Relaxed structures: amorphous SiO2/HfO2 with an oxide layer of 75% Ga and 25% Mg

Each slab has the added oxide between SiO2 below and HfO2 above. Learned potentials melted, quenched and relaxed it. DFT then relaxed only its middle, for up to 12 steps.

A slab (Ga6Hf24Mg2O107Si24), relaxed in r2SCAN:
163
Lattice="10.5 0 0 0 10.5 0 0 0 29" pbc="T T F"
O 0.076 7.246 5.494
O 2.615 6.814 5.67
O 7.717 6.801 6.023
O 3.907 4.44 6.075
O 1.752 9.341 6.136
O 5.443 2.107 6.161
O 6.523 4.466 6.212
Si 1.427 7.761 6.246
O 3.986 0.092 6.32
O 5.176 6.732 6.312
Si 9.23 7.217 6.423
Si 3.738 6.014 6.503
O 6.92 10.473 6.506
Si 5.208 3.607 6.638
O 9.103 8.836 6.609
Si 5.449 0.635 6.84
Si 6.545 5.991 6.779
Si 2.524 10.424 7.068
O 1.488 1.186 7.294
Si 8.323 10.082 7.277
O 9.348 0.839 7.479
O 10.342 3.313 7.508
O 9.539 5.99 7.467
O 1.266 7.563 7.862
Si 0.108 1.765 7.988
O 3.376 6.123 8.088
O 5.057 3.62 8.254
Si 10.142 4.735 8.288
O 6.45 5.825 8.43
O 5.37 0.556 8.459
O 2.964 9.984 8.586
O 7.96 9.428 8.703
O 1.083 5.178 8.899
Si 2.001 6.512 8.858
Si 5.653 4.68 9.317
Si 4.172 0.146 9.465
O 0.062 2.034 9.627
O 9.369 4.358 9.67
O 6.879 3.682 9.873
Si 8.062 10.076 10.204
O 3.706 1.43 10.337
O 2.35 7.051 10.295
O 7.203 0.971 10.438
O 4.567 9.456 10.514
O 4.724 4.928 10.599
O 9.625 10.228 10.611
Si 9.991 3.22 10.667
Si 7.117 2.533 10.963
O 1.613 0.261 11.212
O 7.508 8.976 11.234
O 8.672 2.631 11.587
Si 2.849 1.204 11.728
O 0.636 8.319 11.731
Si 0.324 9.911 11.655
O 0.454 3.744 11.796
Si 1.899 7.322 11.81
O 5.927 2.899 12.053
Si 5.185 4.397 12.104
Si 4.256 9.279 12.1
O 6.408 5.436 12.458
O 3.212 8.074 12.481
O 2.581 2.478 12.584
O 3.72 0.18 12.668
O 1.813 6.038 12.74
Si 7.139 8.971 12.791
Ga 1.9 4.138 12.932
O 5.558 8.8 12.868
O 3.971 4.653 13.114
O 10.396 10.37 13.136
O 7.729 7.537 13.401
Mg 9.184 1.49 13.489
O 7.683 10.189 13.681
Si 6.731 6.236 13.8
Mg 3.545 6.457 13.984
O 5.417 6.773 14.596
O 10.084 6.693 14.687
O 0.282 1.701 14.772
O 7.84 2.006 14.807
O 1.531 4.374 14.845
O 7.481 5.409 14.948
Ga 0.692 10.45 14.893
Ga 8.923 7.933 15.03
O 5.109 10.382 15.17
O 2.435 9.977 15.373
O 2.414 7.126 15.458
Hf 7.003 0.325 15.642
Ga 0.933 6.025 15.622
O 9.785 9.495 15.635
Si 3.736 0.425 15.818
O 3.392 1.999 15.787
Ga 0.728 3.042 15.862
O 7.409 8.304 15.988
Hf 7.472 3.567 16.058
O 9.505 3.837 16.124
O 5.59 4.522 16.463
O 6.104 1.902 16.584
Hf 6.27 6.635 16.578
Ga 4.603 3.023 16.763
Hf 2.843 8.389 16.981
O 4.309 6.904 17.214
O 3.864 10.312 17.393
O 8.074 0.258 17.459
O 0.652 0.427 17.515
O 0.607 5.705 17.477
O 7.939 5.692 17.537
O 0.931 8.28 17.504
O 0.97 3.051 17.722
Hf 9.767 9.562 17.748
O 7.833 3.137 18.029
Hf 9.692 4.202 18.139
O 6.336 7.715 18.405
O 4.069 2.725 18.482
O 2.826 7.954 19.014
O 9.457 7.991 19.023
Hf 4.312 0.97 19.124
Hf 0.824 1.549 19.117
Hf 7.984 1.478 19.147
Hf 0.895 6.894 19.086
Hf 4.272 6.481 19.223
Hf 7.804 6.747 19.236
O 9.696 2.713 19.539
O 9.631 0.215 19.595
O 6.202 0.531 19.649
O 2.498 0.477 19.729
O 2.579 5.516 19.654
O 6.053 5.543 19.741
O 9.687 5.542 19.688
O 0.861 1.494 21.337
O 4.351 1.494 21.336
O 7.857 1.49 21.334
O 0.864 6.742 21.318
O 4.347 6.742 21.319
O 7.857 6.736 21.316
O 0.859 4.212 21.529
O 4.359 4.213 21.53
O 7.858 4.207 21.52
O 0.862 9.466 21.519
O 4.357 9.467 21.52
O 7.859 9.462 21.513
Hf 2.609 0.085 21.817
Hf 6.109 0.08 21.812
Hf 9.61 0.079 21.812
Hf 2.608 5.329 21.808
Hf 6.109 5.324 21.803
Hf 9.609 5.323 21.803
Hf 0.859 2.743 22.924
Hf 4.358 2.743 22.923
Hf 7.859 2.74 22.92
Hf 0.861 7.989 22.904
Hf 4.357 7.991 22.905
Hf 7.859 7.988 22.899
O 2.608 1.447 23.299
O 6.109 1.444 23.289
O 9.608 1.442 23.292
O 2.609 3.892 23.342
O 6.112 3.889 23.342
O 9.605 3.888 23.341
O 2.607 6.697 23.283
O 6.107 6.695 23.27
O 9.61 6.692 23.271
O 2.609 9.139 23.336
O 6.111 9.135 23.331
O 9.607 9.133 23.329

A slab (Ga6Hf24Mg2O107Si24), relaxed in r2SCAN:
163
Lattice="10.5 0 0 0 10.5 0 0 0 29" pbc="T T F"
O 3.287 2.171 5.535
O 3.533 9.895 5.479
O 1.272 0.677 5.568
O 3.229 7.18 5.829
O 9.991 2.781 5.922
O 2.45 4.68 6.046
Si 2.821 0.724 6.082
O 5.011 3.895 6.223
O 9.232 0.253 6.271
Si 0.002 1.269 6.329
O 7.404 2.807 6.378
Si 3.462 3.5 6.442
Si 3.416 8.642 6.51
Si 2.376 6.126 6.74
Si 8.826 3.444 6.85
O 8.62 5.064 6.949
O 0.836 6.633 6.902
Si 6.089 3.212 7.226
O 1.993 8.897 7.306
O 4.726 8.61 7.443
O 7.237 9.408 7.397
O 6.768 6.92 7.642
Si 8.752 9.887 7.571
O 3.221 0.674 7.688
O 9.786 8.64 7.743
Si 0.744 7.982 7.832
O 0.48 1.343 7.889
O 5.498 1.942 8.048
O 3.233 3.182 8.041
Si 7.53 5.58 8.065
Si 6.188 8.374 8.06
O 6.457 4.384 8.277
O 3.021 6.167 8.255
O 9.069 2.975 8.392
Si 3.953 1.817 8.59
O 8.807 0.345 8.89
Si 9.789 1.639 8.949
O 1.125 7.5 9.378
O 8.21 5.974 9.491
Si 2.544 6.741 9.677
O 6.052 8.671 9.654
O 3.871 1.527 10.137
O 3.608 7.794 10.261
O 10.194 1.752 10.491
O 5.8 6.37 10.705
Si 5.154 7.867 10.747
O 2.519 5.494 10.757
Si 7.384 6.025 10.877
O 7.39 4.488 11.402
O 0.224 4.446 11.504
Ga 3.784 2.024 11.817
O 7.999 7.218 11.82
Ga 0.263 2.669 11.877
Si 1.498 5.245 11.987
O 5.178 8.467 12.232
O 1.912 1.803 12.283
O 4.891 3.394 12.328
O 10.19 8.617 12.43
Si 6.463 3.925 12.612
O 1.33 6.675 12.65
Si 8.711 8.158 12.935
O 2.288 9.086 12.907
O 4.041 0.667 13.082
Si 0.997 8.126 13.218
O 2.16 4.321 13.266
O 7.348 2.862 13.397
O 8.083 9.588 13.363
Ga 2.144 0.4 13.473
O 6.064 5.241 13.46
Mg 4.128 4.871 13.609
Ga 3.991 8.322 13.572
O 10.325 3.011 13.772
O 8.8 7.149 14.237
O 3.822 6.695 14.362
Si 4.776 0.407 14.539
O 6.335 0.541 14.499
Si 1.087 3.813 14.529
Ga 8.57 2.94 14.732
Mg 7.315 5.949 14.663
O 0.778 8.098 14.804
Si 7.775 10.363 14.778
O 4.285 9.449 14.971
O 1.625 0.382 15.145
O 0.577 5.209 15.108
O 8.621 1.171 15.306
O 4.17 1.639 15.423
O 4.356 4.359 15.537
O 8.371 4.593 15.638
O 1.68 2.965 15.711
Hf 10.212 6.766 15.765
O 7.706 9.161 15.858
Ga 4.522 6.238 16.007
Si 4.685 2.947 16.259
O 6.33 6.263 16.297
O 6.216 2.745 16.741
Hf 1.974 1.279 16.856
O 8.83 6.832 17.418
O 0.833 7.215 17.4
O 3.65 2.8 17.521
O 3.71 7.058 17.453
O 0.904 10.086 17.545
Hf 7.539 5.15 17.637
O 3.372 10.392 17.657
O 8.764 0.01 17.814
Hf 7.632 8.732 17.811
O 8.541 3.326 17.868
Hf 2.208 8.611 18.006
Hf 7.453 1.569 18.056
O 6.257 10.207 18.089
O 0.654 1.894 18.502
O 5.78 4.853 18.622
O 6.467 7.428 18.773
O 0.622 5.061 19.105
Hf 4.627 0.088 19.202
Hf 10.047 3.43 19.236
Hf 4.73 6.696 19.195
Hf 10.196 6.819 19.175
Hf 10.203 10.417 19.156
O 5.938 1.856 19.335
Hf 4.504 3.369 19.272
O 8.864 8.644 19.547
O 8.615 5.261 19.586
O 0.952 8.556 19.57
O 3.724 8.618 19.59
O 8.795 1.598 19.745
O 3.516 5.096 19.746
O 3.417 1.628 19.775
O 4.677 3.379 21.331
O 9.929 3.373 21.347
O 4.678 6.88 21.327
O 9.929 6.875 21.347
O 4.676 10.381 21.33
O 9.927 10.372 21.344
O 2.151 3.379 21.529
O 7.403 3.381 21.535
O 2.148 6.878 21.524
O 7.405 6.883 21.536
O 2.149 10.375 21.525
O 7.401 10.385 21.537
Hf 3.268 1.628 21.811
Hf 8.519 1.631 21.831
Hf 3.267 5.13 21.811
Hf 8.52 5.131 21.831
Hf 3.267 8.628 21.809
Hf 8.519 8.634 21.83
Hf 0.689 3.375 22.926
Hf 5.929 3.382 22.918
Hf 0.687 6.876 22.926
Hf 5.929 6.883 22.916
Hf 0.687 10.374 22.924
Hf 5.928 10.383 22.919
O 1.839 1.625 23.343
O 4.638 1.635 23.287
O 9.897 1.625 23.3
O 1.835 5.13 23.343
O 4.636 5.135 23.285
O 7.077 5.133 23.348
O 9.892 5.124 23.304
O 1.836 8.623 23.343
O 4.637 8.633 23.283
O 7.077 8.634 23.349
O 9.892 8.632 23.303
O 7.079 1.635 23.353

A slab (Ga6Hf24Mg2O107Si24), relaxed in r2SCAN:
163
Lattice="10.5 0 0 0 10.5 0 0 0 28" pbc="T T F"
O 6.418 1.572 5.103
O 6.151 4.342 5.129
O 4.098 6.416 5.104
O 1.29 6.825 5.148
O 9.166 7.465 5.248
O 8.534 3.008 5.276
O 7.341 9.453 5.41
O 0.769 2.7 5.675
Si 6.956 3.012 5.672
O 10.021 4.987 5.738
Si 5.498 5.743 5.736
O 6.619 6.899 5.68
O 4.811 10.078 5.668
Si 2.75 7.057 5.843
Si 6.309 0.128 5.862
Si 10.364 6.546 5.878
Si 7.791 7.989 5.963
O 2.642 0.963 6.133
Si 9.867 3.431 6.083
O 2.774 8.665 6.074
Si 3.431 10.082 6.497
Si 2.055 2.389 6.631
O 3.116 3.634 6.652
O 5.06 5.32 7.243
O 2.64 6.227 7.237
O 6.863 2.955 7.306
O 6.517 0.387 7.447
O 10.346 6.828 7.489
Si 3.524 4.917 7.596
O 8.091 8.083 7.571
O 9.66 3.035 7.658
O 3.594 10.123 8.103
O 1.585 2.335 8.189
Si 6.589 1.735 8.333
Si 9.029 7.041 8.41
O 8.13 5.674 8.584
Si 0.177 2.622 8.87
O 5.092 1.643 9.059
O 3.057 4.648 9.192
Si 4.446 0.079 9.387
O 10.149 1.344 9.642
O 7.603 1.477 9.574
O 9.233 7.899 9.759
O 5.465 9.367 9.789
O 6.247 4.146 9.91
Si 7.125 5.455 9.872
O 6.096 6.749 9.93
O 0.603 3.731 9.956
Mg 4.58 3.352 10.317
Si 1.725 4.819 10.364
O 3.542 0.409 10.624
Si 8.855 1.215 10.611
O 0.649 6.039 10.652
Si 5.815 8.103 10.759
O 8.288 5.56 11.032
Si 8.77 8.588 11.182
O 8.992 10.184 11.157
O 7.194 8.425 11.531
Si 9.755 6.027 11.564
O 2.618 4.604 11.665
O 8.891 2.317 11.771
O 4.621 7.86 11.866
O 4.332 2.667 12.135
O 9.597 7.558 12.161
Ga 3.966 0.871 12.306
O 9.898 4.972 12.825
O 2.425 0.184 12.929
Ga 8.881 3.243 13.342
Hf 3.484 4.022 13.449
O 4.867 5.711 13.442
Si 4.578 7.33 13.418
O 5.169 0.509 13.714
O 7.18 3.757 13.886
O 8.47 9.456 14.026
O 0.197 0.557 14.242
Si 1.782 0.826 14.223
O 2.01 2.486 14.191
O 5.699 8.204 14.214
O 8.295 1.583 14.338
O 3.269 7.7 14.33
O 7.785 6.394 14.363
Ga 9.555 5.86 14.49
Hf 6.195 1.99 14.592
Si 9.178 0.23 14.698
Ga 6.303 5.185 14.665
O 4.836 3.411 14.76
O 2.26 4.993 14.791
Ga 7.453 8.175 14.78
O 0.233 7.093 14.95
Mg 4.315 9.555 14.851
O 9.809 3.996 15.072
O 2.652 0.176 15.438
Ga 1.208 3.642 15.465
Hf 1.953 6.853 15.829
O 9.187 0.062 16.299
O 5.696 5.619 16.3
O 6.131 1.555 16.489
O 7.471 8.336 16.63
O 4.662 9.239 16.816
O 0.668 2.633 16.905
O 0.718 5.407 16.963
O 8.485 5.777 16.986
O 1.657 8.601 17.026
Hf 9.531 4.105 17.247
O 3.082 6.021 17.438
Hf 2.966 10.243 17.394
O 3.32 1.785 17.55
Si 8.032 7.173 17.644
O 8.152 2.827 17.711
Hf 8.285 0.896 17.819
Hf 4.992 5.694 18.08
Hf 5.189 1.876 18.253
O 9.228 7.785 18.543
Hf 5.683 8.91 18.526
O 6.685 7 18.553
Hf 0.406 8.938 18.64
O 1.544 0.189 18.716
O 6.661 0.236 18.66
Hf 1.479 2.277 18.796
O 5.19 3.796 18.782
Hf 1.553 5.497 18.836
O 4.303 0.053 19.021
O 9.604 0.188 19.045
O 2.592 3.815 18.956
O 10.442 3.886 19.045
O 4.37 7.474 19.06
O 1.169 7.342 19.393
O 2.831 2.043 20.656
O 8.081 2.043 20.659
O 2.831 5.545 20.656
O 8.081 5.544 20.658
O 2.832 9.043 20.655
O 8.082 9.041 20.658
O 0.109 2.04 20.858
O 5.36 2.042 20.854
O 0.109 5.54 20.856
O 5.36 5.541 20.853
O 0.11 9.04 20.855
O 5.359 9.043 20.852
Hf 4.249 0.293 21.14
Hf 9.498 0.288 21.143
Hf 4.248 3.793 21.139
Hf 9.497 3.789 21.144
Hf 4.247 7.292 21.138
Hf 9.497 7.289 21.143
Hf 1.585 2.039 22.243
Hf 6.834 2.041 22.244
Hf 1.585 5.539 22.243
Hf 6.834 5.541 22.243
Hf 1.586 9.038 22.242
Hf 6.833 9.041 22.242
O 2.882 0.291 22.612
O 8.13 0.29 22.616
O 2.88 3.792 22.611
O 8.13 3.793 22.617
O 2.881 7.292 22.614
O 8.13 7.292 22.618
O 0.44 0.288 22.668
O 5.689 0.292 22.665
O 0.439 3.79 22.671
O 5.689 3.793 22.667
O 0.441 7.289 22.668
O 5.689 7.292 22.665

A slab (Ga6Hf24Mg2O107Si24), relaxed in r2SCAN:
163
Lattice="10.5 0 0 0 10.5 0 0 0 29" pbc="T T F"
O 2.559 4.74 5.494
O 4.433 6.752 5.507
O 5.259 4.156 5.563
O 10.474 4.151 5.831
Si 4.066 5.213 5.941
O 2.59 8.597 5.94
O 5.955 1.586 6.048
O 5.133 9.379 6.003
O 7.864 3.404 6.241
O 10.284 9.016 6.218
Si 4.122 8.143 6.346
Si 6.244 3.152 6.428
Si 1.242 4.993 6.445
O 0.971 6.608 6.477
O 7.634 10.082 6.505
Si 1.165 8.214 6.648
Si 6.064 0.06 6.662
Si 9.262 3.897 6.905
Si 8.955 9.348 7.144
O 3.843 5.244 7.54
O 9.126 5.378 7.547
O 8.441 7.936 7.718
O 4.256 7.725 7.945
O 5.896 3.523 7.974
O 1.379 4.453 7.997
O 9.848 2.943 8.12
O 5.434 0.229 8.161
O 1.408 8.662 8.181
O 6.817 6.023 8.321
Si 8.358 6.497 8.398
O 9.446 10.3 8.358
Si 3.867 6.323 8.734
Si 6.134 4.733 9.035
Si 0.545 3.571 9.094
O 3.768 1.814 9.448
Si 4.63 0.461 9.499
Si 2.422 8.583 9.45
O 8.04 1.621 9.652
O 4.865 5.519 9.721
O 2.749 7.001 9.686
O 3.654 9.65 9.659
Si 9.041 0.359 9.869
O 1.56 2.759 9.949
O 8.894 6.582 9.912
O 10.101 4.301 10.168
O 6.712 3.805 10.254
O 0.02 0.75 10.42
O 5.729 0.885 10.66
Si 2.851 2.261 10.717
Si 6.964 2.255 10.698
O 1.483 8.99 10.743
Si 9.754 5.651 10.969
O 8.35 10.024 11.114
O 0.686 6.261 11.341
Si 1.073 0.012 11.377
O 2.418 0.874 11.476
O 3.51 3.31 11.721
O 7.228 2.083 12.237
O 8.77 5.231 12.189
Ga 0.712 7.835 12.232
Mg 6.59 0.267 12.398
O 0.419 9.901 12.69
O 9.519 7.689 12.833
Ga 8.947 9.367 12.8
O 6.916 8.993 13.141
Ga 3.229 3.518 13.498
O 1.943 7.517 13.598
Si 8.535 5.338 13.775
O 2.117 2.127 13.854
O 5.083 7.178 13.988
O 7.711 3.964 14.129
O 4.99 3.867 14.243
Si 6.587 7.847 14.227
O 7.543 6.545 14.33
Ga 3.502 8.154 14.268
O 4.041 9.847 14.277
O 2.598 4.949 14.54
O 8.983 10.13 14.503
O 6.135 1.476 14.603
Si 6.423 3.128 14.633
O 9.963 5.424 14.589
Mg 4.423 5.619 15.054
Hf 1.153 6.267 15.1
Si 1.754 1.569 15.291
O 1.012 0.129 15.38
Si 10.137 9.758 15.519
Hf 5.018 0.196 15.676
O 0.111 8.156 15.672
O 6.53 8.635 15.703
O 3.188 7.2 15.89
O 3.31 1.471 16.017
O 0.84 2.646 16.114
O 6.564 3.399 16.247
O 9.534 9.835 17.098
O 1.07 6.182 17.241
O 4.624 9.398 17.293
Ga 6.808 7.874 17.407
O 5.294 1.255 17.601
O 5.37 6.643 17.614
O 8.471 6.997 17.645
Hf 10.337 7.966 17.747
O 8.63 1.806 17.775
Hf 3.547 7.774 17.817
Hf 0.103 2.498 17.944
O 1.731 8.671 17.873
O 1.664 1.052 17.953
Hf 3.406 2.308 17.954
Hf 6.761 2.67 18.005
O 4.737 3.775 18.427
O 1.941 3.549 18.54
O 7.007 9.341 18.607
O 10.016 4.278 18.706
Hf 8.703 0.11 19.026
O 7.131 4.261 19.075
Hf 1.422 5.357 19.059
Ga 5.39 5.399 19.166
Hf 8.547 5.636 19.191
Hf 5.21 10.322 19.151
O 3.276 6.303 19.34
Hf 1.688 10.132 19.281
O 10.257 9.273 19.389
O 3.563 9.123 19.53
O 3.565 1.23 19.621
O 6.875 1.21 19.642
O 10.387 6.672 19.596
O 10.344 1.331 19.658
O 6.81 6.647 19.724
O 1.639 0.135 21.276
O 5.137 0.136 21.276
O 8.64 0.136 21.276
O 1.637 5.386 21.274
O 5.139 5.387 21.275
O 8.64 5.386 21.273
O 1.639 2.661 21.468
O 5.139 2.662 21.47
O 8.636 2.662 21.468
O 1.638 7.913 21.466
O 5.138 7.913 21.469
O 8.638 7.912 21.468
Hf 3.388 1.546 21.759
Hf 6.887 1.547 21.759
Hf 10.387 1.547 21.758
Hf 3.388 6.798 21.757
Hf 6.888 6.798 21.757
Hf 10.387 6.797 21.756
Hf 1.639 4.133 22.857
Hf 5.139 4.133 22.858
Hf 8.638 4.133 22.857
Hf 1.638 9.383 22.858
Hf 5.139 9.383 22.859
Hf 8.639 9.383 22.859
O 3.388 0.177 23.234
O 6.888 0.175 23.233
O 10.389 0.177 23.233
O 3.387 5.427 23.231
O 6.89 5.426 23.23
O 10.387 5.427 23.231
O 3.388 2.986 23.284
O 6.888 2.985 23.286
O 10.387 2.986 23.28
O 3.387 8.235 23.283
O 6.889 8.235 23.285
O 10.389 8.235 23.282

A slab (Ga6Hf24Mg2O107Si24), relaxed in r2SCAN:
163
Lattice="10.5 0 0 0 10.5 0 0 0 28" pbc="T T F"
O 8.712 0.802 5.048
O 3.571 0.845 5.215
O 0.924 1.578 5.162
O 3.072 6.178 5.204
O 9.361 3.34 5.29
O 2.744 3.464 5.304
O 6.132 10.405 5.446
O 8.337 8.736 5.489
Si 9.87 1.815 5.627
O 0.664 5.128 5.611
Si 2.43 1.911 5.732
O 8.807 6.131 5.699
O 4.128 8.732 5.674
Si 7.721 10.218 5.791
Si 2.249 4.91 5.852
Si 9.651 4.77 6.034
Si 4.583 10.281 5.973
Si 3.612 7.319 6.26
Si 8.448 7.494 6.53
O 4.711 6.505 7.138
O 9.931 1.533 7.231
O 7.008 7.413 7.223
O 2.352 7.602 7.269
O 2.51 1.845 7.359
O 7.852 10.403 7.404
O 2.392 4.998 7.477
O 4.439 0.126 7.576
O 9.295 4.494 7.606
O 9.434 7.773 7.807
O 7.606 2.42 7.9
O 6.715 4.896 7.988
Si 6.062 6.389 7.998
Si 8.604 1.15 8.085
Si 2.115 6.365 8.308
Si 3.667 1.329 8.377
Si 7.96 3.932 8.358
O 4.771 2.489 8.753
O 0.626 6.275 8.884
Si 10.044 7.427 9.262
O 5.939 6.981 9.502
O 8.992 0.835 9.611
O 3.027 6.404 9.639
O 3.013 0.814 9.758
O 8.352 3.829 9.929
O 0.155 8.655 10.013
Si 4.62 3.327 10.157
O 3.055 3.67 10.341
O 8.98 6.691 10.315
O 5.464 4.67 10.355
O 3.317 8.817 10.409
O 0.477 3.776 10.702
Si 5.716 6.176 10.879
Si 3.094 7.332 10.951
Si 3.047 10.283 11.007
Si 9.421 3.704 11.118
Si 8.605 0.768 11.162
O 7.014 0.549 11.295
O 5.197 2.46 11.384
Si 1.909 3.606 11.45
O 4.434 6.75 11.697
O 9.207 2.208 11.817
O 1.671 10.239 11.847
O 4.371 0.08 11.926
O 6.961 6.282 11.905
Si 8.597 6.358 11.857
Mg 0.246 8.656 11.899
Si 5.637 1.059 12.008
O 1.836 7.3 12.02
O 9.484 10.3 12.103
O 9.107 4.83 12.217
O 1.95 2.244 12.299
O 2.143 4.679 12.667
Hf 0.5 0.997 12.967
O 9.262 7.306 12.99
O 6.075 1.367 13.541
Ga 2.202 6.33 13.574
O 6.361 8.882 13.62
Ga 2.062 3.647 14.345
O 3.531 7.235 14.292
O 0.837 10.158 14.343
O 0.455 2.671 14.361
O 3.838 3.336 14.519
O 8.843 1.094 14.748
Hf 7.042 10.313 14.751
Hf 5.747 3.02 14.9
O 7.624 3.704 14.886
Hf 5.282 7.721 14.852
O 1.484 5.35 15.035
Mg 8.623 7.165 14.967
Ga 9.233 2.895 15.149
O 6.645 6.346 15.377
O 8.588 9.096 15.483
Ga 9.996 10.255 15.507
O 6.22 1.409 15.922
O 5.742 9.34 15.99
O 9.697 6.588 16.653
O 9.936 3.426 16.852
O 5.313 3.745 16.929
O 4.648 7.172 16.982
O 10.428 0.582 17.106
O 2.066 3.537 17.129
Hf 1.047 5.61 17.051
O 1.837 7.34 17.144
Hf 6.096 5.739 17.313
Ga 0.974 2.105 17.617
Ga 5.953 8.944 17.766
Hf 6.043 1.511 17.859
O 7.157 7.528 17.877
O 4.483 0.212 17.977
O 7.228 10.307 18.068
O 7.728 5.197 18.34
O 7.817 2.147 18.547
Hf 8.982 7.096 18.457
Hf 3.279 7.403 18.549
Hf 9.066 0.31 18.647
Hf 3.615 3.821 18.555
Hf 8.998 3.752 18.628
O 2.422 1.554 18.733
O 2.436 5.48 18.687
O 2.415 9.267 18.939
Si 3.215 0.146 19.003
O 4.928 5.42 19.01
O 10.245 5.459 19.004
O 9.732 8.943 18.979
O 10.28 2.051 19.144
O 4.943 2.377 19.216
O 4.945 8.638 19.213
O 8.944 0.245 20.741
O 3.691 0.25 20.743
O 3.692 3.738 20.734
O 8.946 3.756 20.733
O 3.697 7.227 20.739
O 8.949 7.255 20.732
O 0.97 0.246 20.948
O 6.216 0.248 20.937
O 0.969 3.749 20.935
O 6.221 3.747 20.921
O 0.976 7.25 20.932
O 6.222 7.243 20.923
Hf 5.1 1.998 21.223
Hf 10.357 1.999 21.226
Hf 5.101 5.493 21.217
Hf 10.357 5.502 21.219
Hf 5.108 8.992 21.221
Hf 10.357 8.996 21.23
Hf 2.441 0.245 22.331
Hf 7.688 0.248 22.322
Hf 2.441 3.745 22.322
Hf 7.685 3.751 22.313
Hf 2.44 7.241 22.324
Hf 7.69 7.247 22.314
O 3.731 1.998 22.699
O 6.538 2.004 22.746
O 8.977 2.005 22.688
O 3.73 5.484 22.694
O 6.536 5.498 22.743
O 8.977 5.505 22.684
O 3.732 8.989 22.688
O 6.541 8.994 22.745
O 8.98 8.998 22.697
O 1.29 1.999 22.756
O 1.287 5.499 22.751
O 1.292 8.991 22.761

A slab (Ga6Hf24Mg2O107Si24), relaxed in r2SCAN:
163
Lattice="10.5 0 0 0 10.5 0 0 0 29" pbc="T T F"
O 4.519 5.859 5.438
O 4.384 8.617 5.54
O 6.736 7.377 5.577
O 4.951 3.143 5.772
O 8.844 5.83 5.915
O 5.227 0.574 5.974
Si 5.155 7.275 5.961
O 8.979 3.137 6.114
O 2.621 10.382 6.227
O 0.638 4.596 6.371
Si 4.517 4.554 6.429
Si 4.161 9.939 6.446
Si 8.043 7.101 6.512
O 8.569 0.456 6.62
Si 9.541 4.578 6.631
O 9.036 8.365 6.574
O 1.422 2.11 6.682
Si 5.426 1.963 6.789
Si 8.461 1.982 7.136
O 3.075 4.313 7.122
Si 1.624 3.633 7.236
Si 1.598 0.597 7.262
O 6.899 2.22 7.355
Si 9.264 9.726 7.41
O 5.689 4.797 7.536
O 0.322 10.137 7.455
O 5.017 7.252 7.587
O 7.51 6.721 8.009
O 4.508 1.939 8.143
O 4.37 9.854 8.086
O 9.303 4.631 8.264
Si 6.006 6.187 8.308
O 9.339 2.092 8.517
O 2.257 0.732 8.741
O 1.1 3.578 8.789
Si 3.866 0.668 8.927
O 8.564 9.489 8.878
Si 10.008 3.449 9.149
O 0.391 8.33 9.509
O 2.714 6.722 9.681
O 5.407 6.092 9.822
Si 9.333 8.557 10.048
O 8.73 7.084 10.336
O 3.566 4.272 10.426
Si 3.903 5.848 10.406
Si 1.622 7.734 10.384
O 4.287 0.387 10.464
O 9.899 4.05 10.672
O 2.495 8.968 10.961
O 1.862 2.258 11.311
Ga 9.677 5.917 11.32
O 9.341 9.314 11.504
Si 3.786 9.762 11.526
O 0.844 6.873 11.554
Si 2.916 3.443 11.682
Ga 0.457 3.188 12.05
O 3.832 6.297 11.996
O 4.934 8.661 11.953
O 1.797 4.453 12.418
O 4.106 2.974 12.647
O 9.539 2.425 12.736
O 3.459 10.485 12.93
O 9.198 5.507 13.005
Si 4.461 7.477 12.972
Mg 1.934 6.305 13.114
Si 9.723 9.397 13.072
O 0.78 9.649 13.346
O 8.77 0.112 13.748
Ga 4.101 1.547 13.7
O 3.117 7.887 13.802
O 5.605 6.809 13.855
Si 9.223 1.692 14.094
O 9.274 8.249 14.173
O 5.6 1.279 14.7
O 6.039 4.251 14.709
Hf 9.219 6.283 14.747
Hf 2.315 9.672 14.706
O 0.916 6.35 14.774
O 2.787 1.16 14.975
O 1.588 3.736 15.037
O 10.418 1.33 15.113
O 8.216 2.442 15.111
Si 5.957 5.8 15.107
Ga 6.45 2.736 15.566
O 7.421 6.29 15.592
Si 1.078 5.069 15.768
Hf 9.332 10.032 15.914
O 4.081 9.518 16.004
Ga 2.444 2.519 16.112
O 10.005 4.856 16.128
O 4.683 5.92 16.148
O 0.883 9.469 16.128
Ga 5.618 0.159 16.236
O 7.265 9.787 16.255
Mg 9.977 2.669 16.587
O 3.971 3.411 16.645
O 2.159 5.311 16.994
Si 3.781 4.939 17.085
O 6.15 1.876 17.201
O 9.393 0.782 17.381
O 9.278 8.654 17.541
O 1.409 2.243 17.555
O 2.208 7.727 17.759
O 5.764 7.708 17.813
Hf 3.948 8.77 17.972
O 9.101 3.2 18.194
Hf 7.341 9.014 18.248
Hf 0.72 9.138 18.262
O 5.386 10.212 18.291
O 2.599 10.22 18.498
O 4.048 5.347 18.649
O 7.383 5.313 19.105
Hf 5.863 1.493 19.239
O 0.389 5.354 19.202
Hf 9.184 1.419 19.288
Hf 1.995 1.476 19.321
Hf 2.017 6.406 19.314
O 7.561 0.155 19.367
Hf 5.825 6.432 19.386
O 0.327 0.162 19.494
Hf 9.145 4.548 19.565
O 3.95 2.159 19.712
O 3.936 7.71 19.804
O 0.71 7.884 19.81
O 7.433 2.628 19.928
O 7.246 7.86 19.87
O 0.327 2.657 19.968
O 2.175 1.262 21.498
O 5.667 1.26 21.5
O 9.162 1.26 21.5
O 2.171 6.518 21.473
O 5.665 6.514 21.477
O 9.163 6.515 21.474
O 2.172 3.789 21.683
O 5.667 3.787 21.694
O 9.168 3.786 21.689
O 2.174 9.045 21.672
O 5.676 9.043 21.674
O 9.172 9.044 21.672
Hf 0.42 2.674 21.981
Hf 3.919 2.671 21.985
Hf 7.417 2.672 21.987
Hf 0.422 7.929 21.952
Hf 3.923 7.926 21.953
Hf 7.422 7.925 21.956
Hf 2.175 0.004 23.076
Hf 5.674 0.004 23.078
Hf 9.172 0.004 23.077
Hf 2.171 5.267 23.062
Hf 5.667 5.267 23.069
Hf 9.169 5.266 23.064
O 0.418 6.559 23.424
O 3.917 6.558 23.431
O 7.416 6.559 23.432
O 0.421 1.3 23.451
O 3.921 1.298 23.46
O 7.416 1.301 23.461
O 0.421 4.119 23.498
O 3.916 4.116 23.506
O 7.419 4.119 23.504
O 0.423 9.356 23.49
O 3.925 9.355 23.49
O 7.426 9.355 23.495
